Relaxed point defects in La2SnO5 (Pnma)

Each is one defect in a periodic cell, named by the atoms that it adds and removes. Nearby atoms may have rearranged, and its site needn't be the most stable one. Unless it was free, the lattice is the bulk crystal's, which may come from another functional.

O in place of one Sn atom (La24O61Sn11, charge +1, atomic moments summing to 0.8 μB), loosely relaxed in r2SCAN:
96
Lattice="-11.1847 0 0 0 0 -11.7977 0 -11.9185 0" pbc="T T T"
O -8.978 -10.861 -11.463
O -8.662 -6.944 -11.267
O -8.695 -3.031 -11.252
La -7.074 -1.024 -11.148
La -7.001 -8.896 -11.041
La -7.056 -4.949 -11.018
O -5.736 -10.91 -10.693
O -5.67 -6.967 -10.63
O -5.696 -2.96 -10.645
O -2.728 -10.932 -10.472
O -2.701 -2.978 -10.453
Sn -2.08 -8.949 -10.418
O -2.694 -6.957 -10.45
Sn -2.056 -4.967 -10.404
Sn -2.071 -0.993 -10.415
O -0.239 -8.943 -9.752
O -0.207 -4.976 -9.769
O -0.223 -0.998 -9.775
La -10.041 -6.971 -9.208
La -10.028 -2.977 -9.22
La -10.139 -10.934 -9.14
O -8.612 -8.996 -9.147
O -8.62 -4.986 -9.088
O -8.601 -0.941 -9.149
O -3.017 -8.954 -8.63
O -3.013 -4.964 -8.631
O -3.012 -0.993 -8.631
La -4.457 -10.938 -8.536
La -4.426 -6.954 -8.515
La -4.452 -2.977 -8.522
O -5.816 -8.954 -7.993
O -5.804 -4.975 -7.956
O -5.783 -0.985 -7.902
Sn -7.666 -8.963 -7.358
Sn -7.659 -0.99 -7.357
O -8.348 -10.931 -7.281
O -8.29 -6.987 -7.295
Sn -7.657 -4.979 -7.334
O -8.283 -2.976 -7.304
O -0.131 -10.939 -7.082
O -0.083 -6.983 -7.075
O -0.101 -2.973 -7.083
La -1.502 -8.937 -6.675
La -1.452 -4.967 -6.693
La -1.504 -1.026 -6.671
O -3.102 -10.934 -6.419
O -3.061 -6.962 -6.446
O -3.081 -2.984 -6.444
O -8.063 -8.976 -5.393
O -8.124 -4.998 -5.405
O -8.104 -0.981 -5.406
La -9.738 -10.946 -5.205
La -9.708 -6.978 -5.158
La -9.699 -2.987 -5.161
O -11.096 -8.977 -4.675
O -11.088 -4.992 -4.732
O -11.1 -0.971 -4.675
O -2.907 -4.966 -4.552
Sn -3.475 -10.938 -4.463
O -2.911 -8.933 -4.522
Sn -3.531 -6.944 -4.513
Sn -3.547 -2.99 -4.509
O -2.901 -1.013 -4.523
O -5.388 -6.968 -3.903
O -5.387 -2.997 -3.857
O -5.274 -10.925 -3.675
O -8.203 -10.931 -3.279
La -6.711 -8.954 -3.315
La -6.734 -4.971 -3.318
O -8.202 -3.054 -3.267
La -6.779 -1.021 -3.252
O -8.175 -6.974 -3.172
O -2.369 -10.931 -2.753
O -2.555 -6.95 -2.747
O -2.549 -2.979 -2.749
La -1.159 -8.852 -2.599
La -1.138 -4.957 -2.624
La -1.155 -1.094 -2.605
O -10.98 -6.924 -1.977
O -10.96 -3.007 -2
O -8.336 -8.837 -1.411
Sn -9.123 -6.872 -1.396
O -8.434 -4.95 -1.369
Sn -9.08 -2.976 -1.43
O -8.27 -1.132 -1.394
O -5.494 -8.889 -1.204
O -5.494 -4.967 -1.19
O -5.413 -1.01 -1.196
O -10.82 -10.635 -0.973
La -4.132 -10.927 -0.85
O -9.479 -10.679 -0.93
La -4.111 -6.926 -0.787
La -4.113 -2.993 -0.783
O -2.531 -8.937 -0.563
O -2.489 -0.992 -0.566
O -2.504 -4.968 -0.548

O in place of one Sn atom (La24O61Sn11, charge -1, atomic moments summing to 0.9 μB), loosely relaxed in r2SCAN:
96
Lattice="-11.1847 0 0 0 0 -11.7977 0 -11.9185 0" pbc="T T T"
O -8.765 -6.876 -11.226
O -8.764 -3.05 -11.227
La -7.153 -9.026 -11.084
La -7.166 -0.903 -11.106
O -8.486 -10.919 -11.018
La -7.079 -4.964 -11.004
O -5.568 -10.927 -10.637
O -5.677 -6.92 -10.6
O -5.68 -3.009 -10.6
O -2.632 -10.928 -10.453
Sn -2.041 -8.94 -10.395
O -2.69 -6.959 -10.433
Sn -2.069 -4.966 -10.38
O -2.691 -2.975 -10.434
Sn -2.04 -0.996 -10.397
O -0.196 -8.92 -9.766
O -0.194 -1.014 -9.77
O -0.23 -4.967 -9.724
La -9.948 -10.926 -9.293
La -10.024 -6.953 -9.174
La -10.022 -2.982 -9.175
O -8.594 -8.878 -9.026
O -8.587 -4.967 -9.026
O -8.587 -1.056 -9.029
O -3.029 -8.947 -8.639
O -3.05 -4.967 -8.626
O -3.03 -0.99 -8.641
La -4.46 -10.928 -8.516
La -4.472 -6.963 -8.515
La -4.475 -2.971 -8.515
O -5.77 -8.951 -7.786
O -5.783 -4.969 -7.838
O -5.76 -0.983 -7.758
O -8.294 -10.928 -7.285
Sn -7.653 -8.948 -7.254
Sn -7.649 -4.968 -7.259
Sn -7.65 -0.989 -7.254
O -8.258 -6.961 -7.177
O -8.258 -2.975 -7.178
O -0.137 -10.929 -7.072
O -0.123 -6.951 -7.072
O -0.126 -2.989 -7.076
La -1.513 -8.936 -6.693
La -1.492 -4.97 -6.69
La -1.513 -1.006 -6.694
O -3.102 -10.927 -6.407
O -3.088 -6.962 -6.439
O -3.093 -2.976 -6.439
O -8.191 -4.969 -5.354
O -8.175 -9.017 -5.316
O -8.183 -0.92 -5.318
La -9.834 -10.934 -5.246
La -9.743 -6.951 -5.117
La -9.746 -2.991 -5.12
O -11.178 -8.928 -4.737
O -11.163 -4.972 -4.711
O 0.001 -1.021 -4.744
Sn -3.572 -10.929 -4.47
O -2.969 -8.933 -4.516
Sn -3.581 -6.948 -4.513
O -2.973 -4.966 -4.547
Sn -3.582 -2.984 -4.512
O -2.966 -1.002 -4.517
O -5.438 -6.958 -3.907
O -5.437 -2.968 -3.897
O -5.414 -10.926 -3.773
O -8.234 -6.879 -3.253
La -6.78 -4.963 -3.313
O -8.237 -3.054 -3.256
La -6.757 -8.879 -3.211
La -6.776 -1.05 -3.206
O -8.46 -10.919 -3.01
O -2.456 -10.929 -2.765
O -2.6 -6.944 -2.745
O -2.596 -2.99 -2.745
La -1.209 -8.86 -2.647
La -1.176 -4.969 -2.607
La -1.201 -1.082 -2.648
O -10.64 -10.94 -2.507
O -9.378 -10.781 -2.001
O -10.966 -6.946 -2.029
O -10.969 -3 -2.028
O -8.188 -8.709 -1.366
Sn -9.099 -6.917 -1.403
O -8.426 -4.963 -1.364
Sn -9.101 -3.006 -1.405
O -8.219 -1.205 -1.378
O -5.377 -8.935 -1.214
O -5.496 -4.965 -1.194
O -5.387 -0.996 -1.213
La -4.101 -10.927 -0.766
La -4.143 -6.944 -0.729
La -4.146 -2.986 -0.732
O -2.444 -1.004 -0.551
O -2.443 -8.934 -0.549
O -2.499 -4.967 -0.526

O in place of one Sn atom (La24O61Sn11, charge -3, atomic moments summing to 0.8 μB), loosely relaxed in r2SCAN:
96
Lattice="-11.1847 0 0 0 0 -11.7977 0 -11.9185 0" pbc="T T T"
O -8.683 -6.901 -11.213
O -8.688 -3.03 -11.214
La -7.179 -9.035 -11.094
La -7.179 -0.897 -11.094
O -8.467 -10.925 -10.963
La -7.039 -4.966 -11.003
O -5.626 -6.917 -10.567
O -5.627 -3.017 -10.566
O -5.588 -10.926 -10.502
O -2.591 -10.926 -10.374
O -2.642 -6.955 -10.398
Sn -2.018 -4.966 -10.374
O -2.642 -2.978 -10.397
Sn -1.989 -8.936 -10.349
Sn -1.989 -0.997 -10.349
O -0.125 -8.927 -9.784
O -0.143 -4.965 -9.844
O -0.128 -1.003 -9.774
La -9.901 -10.925 -9.214
La -9.977 -6.941 -9.179
La -9.978 -2.989 -9.176
O -8.554 -8.884 -8.998
O -8.529 -4.966 -9.035
O -8.553 -1.049 -8.999
O -2.961 -8.94 -8.587
O -2.971 -4.967 -8.602
O -2.963 -0.992 -8.587
La -4.403 -6.968 -8.491
La -4.403 -2.964 -8.491
La -4.402 -10.925 -8.433
O -5.694 -4.967 -7.844
O -5.696 -8.927 -7.713
O -5.696 -1.006 -7.713
O -8.178 -10.926 -7.256
Sn -7.562 -4.966 -7.279
Sn -7.595 -8.944 -7.238
O -8.183 -6.942 -7.224
O -8.184 -2.99 -7.224
Sn -7.596 -0.989 -7.239
O -0.08 -6.889 -7.145
O -0.08 -3.043 -7.141
O -0.049 -10.922 -7.007
La -1.43 -8.934 -6.593
La -1.459 -4.967 -6.642
La -1.426 -0.995 -6.598
O -3.017 -10.924 -6.351
O -3.043 -6.96 -6.4
O -3.041 -2.974 -6.401
O -8.017 -4.965 -5.356
O -8.178 -8.963 -5.328
O -8.176 -0.972 -5.329
La -9.673 -6.897 -5.15
La -9.673 -3.033 -5.149
La -9.749 -10.93 -5.047
O -11.16 -8.56 -4.743
O -11.121 -4.964 -4.689
O -11.147 -1.352 -4.75
O -2.951 -8.935 -4.495
Sn -3.56 -6.951 -4.477
O -2.943 -4.966 -4.526
Sn -3.56 -2.981 -4.479
O -2.947 -0.999 -4.5
Sn -3.577 -10.926 -4.423
O -5.49 -10.926 -3.969
O -0.739 -10.918 -3.995
O -5.424 -6.953 -3.897
O -5.423 -2.979 -3.898
La -6.749 -4.966 -3.275
O -8.141 -10.926 -3.221
La -6.8 -8.914 -3.185
O -8.232 -6.864 -3.22
O -8.231 -3.068 -3.22
La -6.798 -1.019 -3.185
O -10.97 -10.928 -2.872
La -1.195 -8.909 -2.652
O -2.612 -6.934 -2.701
O -2.612 -2.997 -2.702
La -1.197 -1.02 -2.656
O -2.821 -10.93 -2.566
La -1.151 -4.966 -2.577
O -11.011 -6.913 -1.884
O -11.01 -3.016 -1.894
O -8.303 -8.772 -1.364
Sn -9.112 -6.936 -1.383
Sn -9.112 -2.995 -1.384
O -8.305 -1.158 -1.364
O -8.432 -4.965 -1.322
O -5.422 -8.941 -1.157
O -5.473 -4.966 -1.161
O -5.422 -0.992 -1.156
La -4.114 -6.968 -0.704
La -4.114 -2.965 -0.703
La -4.101 -10.925 -0.64
O -2.447 -8.93 -0.486
O -2.522 -4.966 -0.499
O -2.445 -1.006 -0.486

O in place of one Sn atom (La24O61Sn11, charge -5, atomic moments summing to 0.9 μB), relaxed in r2SCAN:
96
Lattice="-11.1847 0 0 0 0 -11.7977 0 -11.9185 0" pbc="T T T"
O -8.691 -6.868 -11.187
O -8.691 -3.063 -11.186
La -7.167 -9.026 -11.084
La -7.167 -0.904 -11.084
O -8.432 -10.924 -10.966
La -7.036 -4.966 -10.99
O -5.617 -6.907 -10.551
O -5.618 -3.024 -10.551
O -5.578 -10.925 -10.534
O -2.586 -10.925 -10.391
Sn -1.985 -8.937 -10.355
O -2.641 -6.949 -10.384
Sn -2.025 -4.966 -10.363
O -2.642 -2.983 -10.384
Sn -1.986 -0.995 -10.353
O -0.097 -8.907 -9.888
O -0.1 -1.024 -9.875
O -0.155 -4.965 -9.816
La -9.914 -10.925 -9.234
La -9.985 -6.944 -9.168
La -9.986 -2.988 -9.167
O -8.582 -8.877 -9
O -8.538 -4.966 -9.032
O -8.581 -1.056 -9.001
O -2.925 -8.942 -8.578
O -2.961 -4.965 -8.584
O -2.927 -0.989 -8.577
La -4.404 -10.924 -8.456
La -4.381 -6.976 -8.474
La -4.381 -2.954 -8.474
O -5.718 -8.908 -7.774
O -5.685 -4.966 -7.836
O -5.718 -1.022 -7.772
O -8.135 -10.925 -7.294
Sn -7.607 -8.949 -7.252
Sn -7.557 -4.966 -7.285
Sn -7.608 -0.984 -7.252
O -0.063 -10.924 -7.172
O -8.182 -6.932 -7.244
O -8.182 -3 -7.244
O -0.085 -6.914 -7.115
O -0.084 -3.018 -7.113
La -1.452 -4.966 -6.623
La -1.43 -9.027 -6.504
La -1.429 -0.903 -6.505
O -3.187 -10.924 -6.411
O -3.047 -6.955 -6.387
O -3.046 -2.977 -6.387
O -8.191 -8.918 -5.361
O -8.014 -4.966 -5.36
O -8.192 -1.015 -5.361
La -9.657 -6.902 -5.157
La -9.658 -3.03 -5.157
La -9.802 -10.926 -4.846
O -1.256 -10.925 -4.691
O -11.079 -8.614 -4.674
O -11.116 -4.966 -4.677
O -11.08 -1.318 -4.675
O -2.966 -8.881 -4.46
Sn -3.572 -6.938 -4.455
O -2.919 -4.966 -4.524
Sn -3.572 -2.993 -4.455
O -2.965 -1.05 -4.46
Sn -3.399 -10.925 -4.391
O -5.441 -6.924 -3.9
O -5.441 -3.007 -3.898
O -5.289 -10.926 -3.81
O -8.069 -10.926 -3.362
La -6.761 -4.966 -3.262
La -6.851 -9.027 -3.212
O -8.262 -6.867 -3.219
O -8.262 -3.066 -3.218
La -6.853 -0.906 -3.211
O -10.994 -10.926 -2.758
La -1.148 -8.977 -2.652
O -2.609 -6.913 -2.679
O -2.609 -3.018 -2.68
La -1.149 -0.955 -2.651
La -1.147 -4.966 -2.558
O -2.674 -10.925 -2.489
O -11.014 -6.913 -1.84
O -11.015 -3.019 -1.841
Sn -9.107 -6.935 -1.366
Sn -9.109 -2.997 -1.366
O -8.278 -8.744 -1.317
O -8.424 -4.966 -1.311
O -8.284 -1.188 -1.316
O -5.419 -8.939 -1.133
O -5.474 -4.964 -1.149
O -5.421 -0.994 -1.133
La -4.11 -10.926 -0.696
La -4.114 -6.983 -0.719
La -4.112 -2.948 -0.719
O -2.463 -8.908 -0.481
O -2.516 -4.966 -0.487
O -2.461 -1.025 -0.48

La in place of one O atom (La25O59Sn12, charge +1), loosely relaxed in r2SCAN:
96
Lattice="-11.1847 0 0 0 0 -11.7977 0 -11.9185 0" pbc="T T T"
O -9.278 -3.004 -11.312
O -8.674 -6.905 -11.245
La -6.971 -8.814 -11.002
La -6.877 -0.962 -11.012
La -7 -5.026 -10.942
O -5.739 -10.839 -10.644
O -5.636 -6.937 -10.611
O -5.769 -3.021 -10.616
O -2.838 -10.95 -10.419
O -2.644 -6.948 -10.402
O -2.861 -2.949 -10.408
Sn -2.08 -8.967 -10.35
Sn -2.088 -4.927 -10.33
Sn -2.239 -0.993 -10.268
O -8.995 -0.327 -10.332
O -0.215 -9.009 -9.766
O -0.28 -4.935 -9.576
O -0.364 -1.029 -9.601
La -10.066 -6.97 -9.223
O -8.558 -8.934 -9.147
O -8.593 -5.022 -9.119
La -10.022 -3.086 -9.001
La -10.062 -10.835 -8.891
O -3.019 -8.969 -8.587
O -3.07 -4.929 -8.589
La -4.384 -6.955 -8.464
O -3.173 -0.985 -8.518
La -4.566 -10.905 -8.437
La -4.577 -2.976 -8.426
O -6.048 -0.968 -8.119
O -5.826 -5.043 -7.978
O -5.812 -8.867 -7.911
Sn -7.959 -0.99 -7.396
Sn -7.665 -8.864 -7.283
O -8.413 -6.974 -7.3
Sn -7.66 -5.074 -7.303
O -8.327 -3.178 -7.223
O -8.38 -10.734 -7.147
O -0.109 -6.98 -7.071
O -0.136 -3.012 -7.041
O -0.17 -10.914 -6.946
La -1.458 -4.981 -6.682
La -1.48 -1.005 -6.693
La -1.477 -8.933 -6.617
O -3.148 -10.899 -6.422
O -3.05 -6.95 -6.408
O -3.122 -2.999 -6.433
O -8.037 -8.824 -5.306
O -8.024 -5.089 -5.348
O -8 -0.992 -5.337
La -9.701 -6.946 -5.078
La -9.655 -2.99 -5.148
La -9.671 -10.931 -5.029
O -11.078 -1.023 -4.789
O -11.063 -8.935 -4.655
O -11.071 -4.945 -4.686
O -2.913 -0.986 -4.581
Sn -3.529 -10.902 -4.482
O -2.849 -8.931 -4.497
Sn -3.451 -6.949 -4.459
O -2.858 -4.964 -4.512
Sn -3.514 -2.991 -4.495
O -5.312 -6.959 -3.891
O -5.335 -2.966 -3.808
O -5.334 -10.912 -3.748
La -6.637 -5.002 -3.371
La -6.683 -8.883 -3.33
O -8.116 -3.084 -3.31
La -6.733 -0.999 -3.318
O -8.092 -10.892 -3.18
O -8.147 -6.873 -3.201
La -1.175 -0.973 -2.816
O -2.537 -10.92 -2.726
O -2.487 -6.94 -2.694
O -2.55 -2.962 -2.725
La -1.068 -8.955 -2.58
La -1.097 -4.931 -2.6
O -10.835 -11.019 -2.122
O -10.913 -6.901 -1.993
O -10.874 -2.864 -2.025
Sn -8.979 -3.147 -1.519
Sn -8.928 -10.71 -1.364
O -8.271 -8.747 -1.377
Sn -9.05 -6.88 -1.406
O -8.238 -4.983 -1.308
O -8.265 -1.253 -1.304
O -5.379 -8.888 -1.162
O -5.373 -4.969 -1.168
O -5.285 -0.978 -1.105
La -4.106 -10.842 -0.824
La -4.016 -6.93 -0.769
La -4.1 -3.035 -0.81
O -2.436 -8.957 -0.504
O -2.418 -4.924 -0.488
O -1.903 -0.991 -0.438
La -10.533 -0.984 -0.014

La in place of one O atom (La25O59Sn12, charge +3), loosely relaxed in r2SCAN:
96
Lattice="-11.1847 0 0 0 0 -11.7977 0 -11.9185 0" pbc="T T T"
O -9.15 -2.896 -11.298
O -8.636 -6.894 -11.23
La -6.946 -8.8 -10.982
La -6.996 -5.013 -10.961
La -6.91 -1.037 -10.99
O -5.783 -10.902 -10.655
O -5.632 -6.909 -10.617
O -5.744 -2.989 -10.633
O -2.833 -10.949 -10.463
Sn -2.069 -8.945 -10.389
O -2.66 -6.947 -10.435
Sn -2.065 -4.952 -10.363
O -2.818 -2.951 -10.418
Sn -2.243 -0.984 -10.297
O -0.205 -8.99 -9.797
O -0.306 -0.958 -9.756
O -0.241 -4.946 -9.656
La -10.049 -6.956 -9.21
O -8.667 -0.913 -9.153
O -8.599 -8.986 -9.122
O -8.595 -4.964 -9.084
La -10.086 -10.846 -8.963
La -10.018 -3.052 -9.046
O -2.998 -8.955 -8.618
O -3.027 -4.944 -8.607
La -4.496 -10.883 -8.482
La -4.382 -6.946 -8.47
La -4.484 -3 -8.452
O -3.091 -0.975 -8.523
O -5.87 -0.975 -8.078
O -5.819 -8.902 -7.987
O -5.801 -4.989 -7.966
Sn -7.655 -8.917 -7.315
O -8.306 -6.965 -7.303
Sn -7.64 -4.993 -7.319
O -8.253 -2.964 -7.284
Sn -7.682 -0.964 -7.349
O -8.298 -10.9 -7.224
O -0.076 -6.962 -7.067
O -0.085 -10.9 -7.038
O -0.1 -2.957 -7.05
La -1.455 -4.969 -6.671
La -1.5 -0.986 -6.685
La -1.472 -8.91 -6.631
O -3.107 -10.87 -6.442
O -3.037 -6.946 -6.422
O -3.071 -2.996 -6.448
O -8.085 -8.922 -5.365
O -8.099 -4.976 -5.401
O -8.068 -0.967 -5.384
La -9.678 -2.968 -5.165
La -9.7 -6.939 -5.118
La -9.659 -10.909 -5.048
O -11.105 -0.976 -4.793
O -11.074 -4.926 -4.691
O -11.068 -8.956 -4.648
O -2.987 -0.97 -4.622
Sn -3.572 -10.864 -4.516
O -2.865 -8.917 -4.514
Sn -3.483 -6.948 -4.477
O -2.894 -4.966 -4.527
Sn -3.556 -3 -4.528
O -5.342 -6.961 -3.878
O -5.385 -2.96 -3.864
O -5.387 -10.895 -3.8
La -6.662 -4.995 -3.368
La -6.734 -8.892 -3.301
O -8.135 -3.038 -3.301
La -6.736 -0.976 -3.282
O -8.174 -6.889 -3.199
O -8.163 -10.902 -3.087
La -1.274 -0.959 -2.898
O -2.574 -10.909 -2.755
O -2.572 -2.957 -2.767
O -2.493 -6.942 -2.716
La -1.094 -8.934 -2.571
La -1.119 -4.943 -2.612
O -10.94 -6.908 -1.973
O -10.871 -11.138 -1.865
O -10.898 -2.821 -1.922
Sn -8.965 -3.118 -1.511
Sn -9.076 -6.9 -1.388
O -8.34 -8.79 -1.33
O -8.299 -4.978 -1.315
O -8.334 -1.169 -1.295
Sn -8.941 -10.766 -1.228
O -5.433 -8.898 -1.158
O -5.418 -4.948 -1.186
O -5.36 -0.989 -1.139
La -4.151 -10.842 -0.834
La -4.04 -6.926 -0.794
La -4.103 -3.03 -0.823
O -2.478 -8.956 -0.532
O -2.452 -4.92 -0.515
O -1.967 -1.041 -0.487
La -10.736 -1.085 -0.179

La in place of one O atom (La25O59Sn12, charge +5), loosely relaxed in r2SCAN:
96
Lattice="-11.1847 0 0 0 0 -11.7977 0 -11.9185 0" pbc="T T T"
O -8.906 -11.436 -11.547
O -8.897 -2.503 -11.541
O -8.59 -6.954 -11.24
La -6.925 -8.859 -10.932
La -6.919 -5.064 -10.934
La -6.89 -1.002 -10.829
O -5.71 -10.894 -10.633
O -5.603 -6.963 -10.629
O -5.708 -3.028 -10.631
O -2.628 -6.961 -10.465
O -2.815 -10.953 -10.44
Sn -2.039 -8.956 -10.404
Sn -2.037 -4.965 -10.404
O -2.814 -2.97 -10.439
Sn -2.285 -1.002 -10.288
O -0.168 -9.003 -9.825
O -0.164 -4.92 -9.83
O -0.337 -1.003 -9.762
La -10.02 -6.961 -9.215
O -8.572 -8.963 -9.097
O -8.564 -4.961 -9.094
O -8.707 -1.003 -9.077
La -9.999 -10.857 -9.038
La -9.996 -3.068 -9.035
O -2.957 -8.958 -8.624
O -2.953 -4.965 -8.623
La -4.453 -10.876 -8.463
La -4.338 -6.961 -8.481
La -4.452 -3.048 -8.458
O -3.107 -1.002 -8.508
O -5.899 -1.003 -8.229
O -5.8 -8.901 -8.018
O -5.789 -5.023 -7.989
O -8.232 -10.918 -7.259
Sn -7.619 -8.917 -7.298
O -8.285 -6.962 -7.261
Sn -7.615 -5.009 -7.292
O -8.229 -3.007 -7.256
Sn -7.649 -1.001 -7.349
O -0.017 -10.935 -7.067
O -0.031 -6.963 -7.067
O -0.016 -2.992 -7.067
La -1.419 -8.929 -6.678
La -1.419 -4.998 -6.674
La -1.472 -1.004 -6.719
O -2.995 -10.898 -6.476
O -2.992 -6.963 -6.451
O -2.992 -3.027 -6.473
O -8.076 -8.956 -5.351
O -8.041 -1.003 -5.401
O -8.076 -4.971 -5.346
La -9.668 -10.95 -5.167
La -9.667 -2.975 -5.167
La -9.683 -6.964 -5.099
O -11.128 -1.006 -4.774
Sn -3.546 -10.861 -4.581
O -11.037 -9.008 -4.643
O -2.863 -8.92 -4.556
O -2.862 -5.004 -4.555
O -11.036 -4.919 -4.642
Sn -3.547 -3.064 -4.579
O -3.072 -1.003 -4.639
Sn -3.501 -6.962 -4.53
O -5.416 -10.852 -4.038
O -5.416 -3.071 -4.034
O -5.363 -6.96 -3.925
La -6.508 -1.002 -3.482
La -6.665 -8.899 -3.341
La -6.663 -5.025 -3.344
O -8.125 -11.124 -3.096
O -8.154 -6.966 -3.134
O -8.127 -2.789 -3.099
La -1.363 -1.005 -2.915
O -2.638 -10.937 -2.782
O -2.636 -2.99 -2.782
O -2.55 -6.963 -2.742
La -1.187 -8.935 -2.622
La -1.185 -4.992 -2.622
O -10.96 -6.962 -1.974
O -10.999 -11.1 -1.858
O -10.998 -2.836 -1.847
Sn -9.131 -10.624 -1.523
Sn -9.126 -3.3 -1.524
Sn -9.11 -6.961 -1.362
O -8.355 -8.874 -1.267
O -8.346 -5.051 -1.284
O -5.45 -8.947 -1.193
O -5.45 -4.972 -1.196
O -5.535 -1.006 -1.195
La -4.151 -10.874 -0.796
La -4.039 -6.96 -0.788
La -4.143 -3.053 -0.796
O -2.501 -8.992 -0.543
O -2.499 -4.935 -0.542
O -2.074 -1.004 -0.497
La -10.809 -1.01 -0.131

La in place of one O atom (La25O59Sn12, charge -1), relaxed in r2SCAN:
96
Lattice="-11.1847 0 0 0 0 -11.7977 0 -11.9185 0" pbc="T T T"
La -6.822 -8.873 -11.116
O -8.595 -6.992 -11.103
O -8.596 -2.94 -11.102
La -6.822 -1.061 -11.116
La -7.055 -4.967 -10.984
O -5.283 -10.924 -10.91
O -5.572 -6.821 -10.744
O -5.571 -3.113 -10.743
Sn -1.813 -8.854 -10.561
O -2.556 -6.936 -10.598
O -2.556 -2.997 -10.599
Sn -1.813 -1.079 -10.56
Sn -1.951 -4.966 -10.463
O -8.062 -10.928 -10.393
O -1.902 -10.926 -10.313
O -11.128 -8.761 -9.997
O -11.128 -1.172 -9.997
O -0.111 -4.966 -9.769
La -10.284 -10.925 -9.219
La -9.948 -6.944 -9.043
O -8.514 -4.967 -9.005
La -9.954 -2.994 -9.047
La -3.911 -10.925 -8.936
O -5.68 -9.025 -8.911
O -5.68 -0.905 -8.912
O -2.758 -8.854 -8.773
O -2.759 -1.078 -8.772
La -4.413 -7.013 -8.653
O -2.995 -4.965 -8.747
La -4.414 -2.918 -8.653
La -6.994 -10.926 -8.427
O -8.707 -9.311 -8.077
O -8.709 -0.607 -8.066
O -5.784 -4.966 -7.906
Sn -7.605 -4.964 -7.184
O -0.235 -10.925 -7.083
O -0.187 -6.905 -7.084
O -8.437 -6.813 -7.095
O -8.438 -3.115 -7.102
O -0.19 -3.028 -7.086
La -1.533 -8.89 -6.66
Sn -7.31 -8.45 -6.712
La -1.585 -4.967 -6.72
Sn -7.313 -1.479 -6.709
La -1.533 -1.042 -6.661
O -3.28 -10.927 -6.575
O -3.183 -6.966 -6.504
O -3.182 -2.966 -6.504
O -8.125 -4.962 -5.249
O -8.475 -8.982 -5.121
O -8.475 -0.954 -5.115
La -9.864 -6.925 -5.007
La -9.864 -3.008 -5.011
La -9.928 -10.927 -4.894
O -0.125 -8.793 -4.756
O -0.126 -1.142 -4.756
O -0.036 -4.966 -4.694
Sn -3.695 -10.926 -4.621
O -3.073 -8.944 -4.625
Sn -3.685 -6.95 -4.568
O -3.048 -4.967 -4.623
Sn -3.685 -2.983 -4.568
O -3.072 -0.99 -4.624
O -5.522 -6.951 -3.906
O -5.521 -2.98 -3.903
O -5.449 -10.925 -3.728
La -6.953 -8.954 -3.194
La -6.849 -4.965 -3.225
La -6.953 -0.978 -3.192
O -8.313 -6.904 -3.076
O -8.313 -3.029 -3.074
O -8.262 -10.925 -2.958
O -2.611 -10.926 -2.909
O -11.014 -10.928 -2.779
O -2.638 -6.943 -2.834
O -2.638 -2.992 -2.834
La -1.241 -8.949 -2.705
La -1.241 -0.987 -2.704
La -1.214 -4.968 -2.63
O -11.045 -6.966 -1.917
O -11.046 -2.97 -1.915
O -5.489 -8.856 -1.254
O -5.489 -1.076 -1.252
Sn -9.507 -10.926 -1.239
O -8.472 -8.89 -1.226
Sn -9.19 -6.968 -1.246
O -8.582 -4.966 -1.173
O -5.478 -4.966 -1.244
Sn -9.19 -2.965 -1.246
O -8.473 -1.043 -1.226
La -4.193 -10.926 -1.111
La -4.096 -6.902 -0.858
La -4.094 -3.031 -0.857
O -2.55 -9.039 -0.592
O -2.494 -4.967 -0.599
O -2.548 -0.895 -0.593
